Relaxed surfaces of MgIn2N2 (R-3m)

Miller indices refer to the conventional cell with roughly a = 3.3 Å, c = 23.3 Å. A slab's termination, or an adsorbate's site, needn't be the most stable one. Unless it was free, the lattice is the bulk crystal's, which may come from another functional.

A (10-14) slab (12 In, 6 Mg and 12 N atoms), relaxed in r2SCAN:
30
Lattice="3.3025 0 0 0 8.5804 0 0 0 28.3985" pbc="T T F"
In 0 3.03 7.294
N 1.651 4.419 7.578
Mg 0 6.06 7.958
N 1.651 7.498 8.15
In 0 0.311 8.226
In 1.651 4.233 9.826
N 0 5.654 10.132
Mg 1.651 7.324 10.341
N 0 0.308 10.558
In 1.651 1.698 10.932
In 0 5.554 12.339
N 1.651 7.003 12.652
Mg 0 0.001 12.921
N 1.651 1.575 13.173
In 0 3.013 13.517
In 1.651 6.838 14.882
N 0 8.276 15.226
Mg 1.651 1.27 15.478
N 0 2.849 15.746
In 1.651 4.297 16.06
In 0 8.153 17.466
N 1.651 0.963 17.84
Mg 0 2.528 18.058
N 1.651 4.197 18.267
In 0 5.618 18.572
In 1.651 0.96 20.172
N 0 2.354 20.249
Mg 1.651 3.792 20.441
N 0 5.432 20.82
In 1.651 6.821 21.105

A (10-17) slab (12 In, 6 Mg and 12 N atoms), relaxed in r2SCAN:
30
Lattice="3.3025 0 0 -1.6513 10.1792 0 0 0 25.4567" pbc="T T F"
In -0.001 7.47 7.04
N 1.65 6.056 7.308
Mg -0.001 4.632 7.444
In 0.003 1.541 7.521
N 1.654 2.963 7.491
In 1.652 9.477 9.249
N 0.001 8.046 9.283
Mg 1.651 6.437 9.459
In 1.65 3.319 9.714
N -0.001 4.779 9.672
In 1.652 1.174 11.493
N 1.652 9.884 11.473
Mg 0 8.309 11.608
In 0 5.23 11.831
N 1.651 6.719 11.769
In 0 3.075 13.626
N 1.652 1.585 13.688
Mg 1.651 10.175 13.849
In 1.651 7.13 13.963
N 0 8.599 13.984
In 1.652 4.985 15.743
N 0.001 3.525 15.784
Mg 1.652 1.867 15.998
N -0.001 0.258 16.174
In -0.001 9.006 16.208
In -0.003 6.764 17.935
Mg 0.001 3.672 18.013
N 1.649 5.341 17.966
N 1.653 2.248 18.149
In 0.001 0.835 18.417

A (0001) slab (4 In, 2 Mg and 4 N atoms), relaxed in r2SCAN:
10
Lattice="3.3025 0 0 -1.6513 2.8601 0 0 0 26.9045" pbc="T T F"
In 0 0 7.145
N 0 1.907 8.308
Mg 1.651 0.953 9.608
N 0 0 10.908
In 0 1.907 12.047
In 0 1.907 14.858
N 1.651 0.953 15.996
Mg 0 0 17.296
N 0 1.907 18.597
In 1.651 0.953 19.76

A (2 0 -2 17) slab (22 In, 11 Mg and 22 N atoms), relaxed in r2SCAN:
55
Lattice="3.3025 0 0 -1.6513 22.3381 0 0 0 25.0961" pbc="T T F"
In 0 6.837 7.242
N 1.651 5.449 7.482
Mg 0 4.011 7.749
N 1.651 2.369 7.939
In 0 19.003 8.021
In 0 0.945 8.11
N 1.651 17.618 8.418
Mg 0 16.211 8.686
N 1.651 14.551 8.904
In 1.651 8.995 9.004
In 0 13.134 9.094
N 0 7.502 9.385
Mg 1.651 6.009 9.66
N 0 4.351 9.962
In 1.651 2.907 10.129
In 1.651 21.206 10.06
N 0 19.784 10.21
Mg 1.651 18.205 10.523
N 0 16.595 10.901
In 0 11.063 11.045
In 1.651 15.146 11.074
N 1.651 9.633 11.21
Mg 0 8.047 11.521
N 1.651 6.474 11.921
In 1.651 0.937 12.085
In 0 5.018 12.076
N 1.651 21.814 12.242
Mg 0 20.263 12.548
N 1.651 18.713 12.854
In 1.651 13.17 13.02
In 0 17.251 13.012
N 0 11.714 13.175
Mg 1.651 10.141 13.575
N 0 8.555 13.887
In 0 3.042 14.022
In 1.651 7.125 14.051
N 1.651 1.593 14.195
Mg 1.651 22.321 14.573
N 0 20.742 14.886
In 0 15.281 14.967
In 1.651 19.32 15.036
N 1.651 13.837 15.135
Mg 0 12.179 15.436
N 1.651 10.686 15.711
In 1.651 5.054 16.002
In 0 9.193 16.092
N 0 3.637 16.192
Mg 1.651 1.977 16.41
N 0 0.57 16.678
In 1.651 17.243 16.986
In 0 21.523 17.075
N 0 15.819 17.157
Mg 1.651 14.177 17.347
N 0 12.739 17.614
In 1.651 11.351 17.854

A (1 0 -1 10) slab (12 In, 6 Mg and 12 N atoms), relaxed in r2SCAN:
30
Lattice="3.3025 0 0 0 12.2462 0 0 0 24.7196" pbc="T T F"
In 0 6.223 7.225
N 1.651 4.86 7.581
Mg 0 3.446 7.965
N 1.651 1.822 8.299
In 0 0.416 8.597
In 1.651 8.542 8.813
N 0 7.077 9.299
Mg 1.651 5.606 9.702
N 0 3.982 10.139
In 1.651 2.558 10.427
In 0 10.754 10.717
N 1.651 9.338 10.971
Mg 0 7.783 11.396
N 1.651 6.259 11.919
In 0 4.817 12.193
In 1.651 0.749 12.527
N 0 11.554 12.801
Mg 1.651 10.029 13.323
N 0 8.474 13.749
In 1.651 7.059 14.002
In 0 3.009 14.293
N 1.651 1.584 14.581
Mg 0 12.206 15.018
N 1.651 10.736 15.42
In 0 9.271 15.906
In 1.651 5.151 16.123
N 0 3.745 16.421
Mg 1.651 2.12 16.754
N 0 0.706 17.138
In 1.651 11.59 17.495

A (1 0 -1 22) slab (22 In, 11 Mg and 22 N atoms), relaxed in r2SCAN with the first 25 atoms held:
55
Lattice="3.3025 0 0 0 22.3378 0 0 0 27.4494" pbc="T T F"
In 1.651 0.911 11.422
N 1.651 4.883 11.664
Mg 1.651 8.911 11.756
N 1.651 12.938 11.849
In 1.651 16.911 12.091
In 0 3.596 12.406
N 0 7.569 12.648
Mg 0 11.596 12.741
N 0 15.624 12.833
In 0 19.597 13.075
In 1.651 6.281 13.39
N 1.651 10.254 13.632
Mg 1.651 14.282 13.725
N 1.651 18.309 13.817
In 1.651 22.282 14.059
In 0 8.967 14.374
N 0 12.94 14.616
Mg 0 16.967 14.709
N 0 20.994 14.802
In 0 2.63 15.043
In 1.651 11.652 15.359
N 1.651 15.625 15.6
Mg 1.651 19.652 15.693
N 1.651 1.342 15.786
In 1.651 5.315 16.027
In 0 3.442 7.245
N 1.651 2.263 8.021
In 1.651 6.2 8.098
Mg 0 1.02 8.821
N 0 4.93 8.922
In 0 8.948 9.127
N 1.651 21.885 9.652
Mg 1.651 3.621 9.802
N 1.651 7.616 9.845
In 1.651 11.52 10.121
In 0 20.637 10.384
N 0 2.183 10.706
Mg 0 6.251 10.738
N 0 10.254 10.954
In 0 14.237 11.073
In 0 14.326 16.376
N 0 18.31 16.495
N 0 4.043 16.743
Mg 0 22.313 16.711
In 0 7.926 17.065
In 1.651 17.043 17.328
Mg 1.651 2.605 17.647
N 1.651 20.948 17.604
N 1.651 6.679 17.798
In 0 19.616 18.323
N 0 1.296 18.528
Mg 0 5.206 18.629
In 1.651 0.025 19.351
N 1.651 3.962 19.428
In 0 2.784 20.204

A (1 0 -1 13) slab (14 In, 7 Mg and 14 N atoms), relaxed in r2SCAN:
35
Lattice="3.3025 0 0 -1.6513 14.5836 0 0 0 25.5201" pbc="T T F"
In 0 5.363 7.218
N 1.651 4.046 7.788
Mg 0 2.701 8.288
N 1.651 1.095 8.783
In 1.651 7.846 8.809
N 0 6.435 9.223
In 1.651 14.326 9.219
Mg 1.651 4.955 9.795
In 0 10.033 10.093
N 0 3.426 10.417
In 1.651 2.031 10.833
N 1.651 8.697 10.9
Mg 0 7.298 11.398
In 1.651 12.608 11.513
N 0 11.253 11.925
N 1.651 5.805 12.016
In 0 4.405 12.405
Mg 1.651 9.722 12.76
In 1.651 0.456 13.115
N 1.651 13.64 13.504
N 0 8.192 13.595
In 1.651 6.837 14.007
Mg 0 12.147 14.122
N 1.651 10.747 14.62
In 0 2.83 14.687
N 1.651 1.436 15.103
In 0 9.412 15.427
Mg 1.651 14.49 15.725
In 1.651 5.119 16.301
N 0 13.009 16.297
N 0 3.766 16.737
In 1.651 11.599 16.711
Mg 1.651 2.161 17.232
N 0 0.815 17.732
In 0 14.082 18.302

A (1 0 -1 16) slab (16 In, 8 Mg and 16 N atoms), relaxed in r2SCAN with the first 18 atoms held:
40
Lattice="3.3025 0 0 0 17.0808 0 0 0 25.9894" pbc="T T F"
In 1.651 12.219 11.031
In 1.651 1.51 11.097
Mg 0 6.864 11.064
N 0 10.854 11.62
N 1.651 5.429 11.795
In 0 14.773 12.318
In 0 4.064 12.384
Mg 1.651 9.419 12.351
N 1.651 13.408 12.907
N 0 7.983 13.082
In 1.651 0.246 13.605
Mg 0 11.973 13.638
In 1.651 6.618 13.671
N 0 15.963 14.194
N 1.651 10.537 14.369
In 0 2.8 14.892
Mg 1.651 14.527 14.925
In 0 9.172 14.958
In 0 4.488 7.197
N 1.651 3.236 7.881
Mg 0 1.92 8.524
In 1.651 7.212 8.454
N 0 5.816 9.021
N 1.651 0.358 9.182
In 0 9.637 9.739
Mg 1.651 4.381 9.77
In 0 16.119 9.77
N 1.651 8.293 10.433
N 0 2.863 10.536
N 1.651 1.447 15.453
N 0 13.098 15.556
In 1.651 5.272 16.22
Mg 0 17.01 16.22
In 1.651 11.754 16.25
N 0 3.952 16.807
N 1.651 15.575 16.969
Mg 1.651 2.39 17.466
In 0 14.179 17.535
N 0 1.074 18.108
In 1.651 16.904 18.792

A (1 0 -1 19) slab (20 In, 10 Mg and 20 N atoms), relaxed in r2SCAN with the first 22 atoms held:
50
Lattice="3.3025 0 0 -1.6513 19.6771 0 0 0 27.3958" pbc="T T F"
In 1.651 1.172 11.288
In 0 14.487 11.639
N 1.651 5.128 11.728
Mg 1.651 9.146 12.022
N 1.651 13.164 12.316
In 0 3.805 12.405
N 0 7.761 12.845
In 1.651 17.119 12.756
Mg 0 11.779 13.139
N 0 15.796 13.433
In 1.651 6.438 13.522
In 1.651 0.075 13.873
N 1.651 10.394 13.962
Mg 1.651 14.411 14.257
In 0 9.071 14.64
N 1.651 18.429 14.551
In 0 2.708 14.991
N 0 13.026 15.08
Mg 0 17.044 15.374
N 1.651 1.385 15.668
In 1.651 11.703 15.757
In 1.651 5.341 16.108
In 0 3.913 7.241
N 1.651 2.696 7.962
In 1.651 6.63 8.234
Mg -0.001 1.417 8.694
N 0 5.316 8.99
In 0 9.315 9.399
N 0.001 19.577 9.45
Mg 1.651 3.964 9.804
N 1.651 7.951 10.055
In 1.652 18.297 10.121
In 1.651 11.828 10.516
N 0 2.479 10.639
Mg 0 6.541 10.872
N 0 10.529 11.294
N 1.651 15.661 16.102
Mg 1.651 19.649 16.524
N 0 4.034 16.757
In 0 14.362 16.88
In -0.001 7.893 17.275
N 0 18.239 17.341
Mg 1.651 2.549 17.591
N 1.65 6.613 17.946
In 1.651 16.875 17.997
N 0 1.197 18.406
Mg 0.001 5.096 18.701
In 0 19.56 19.162
N 1.652 3.817 19.434
In 0 2.6 20.155
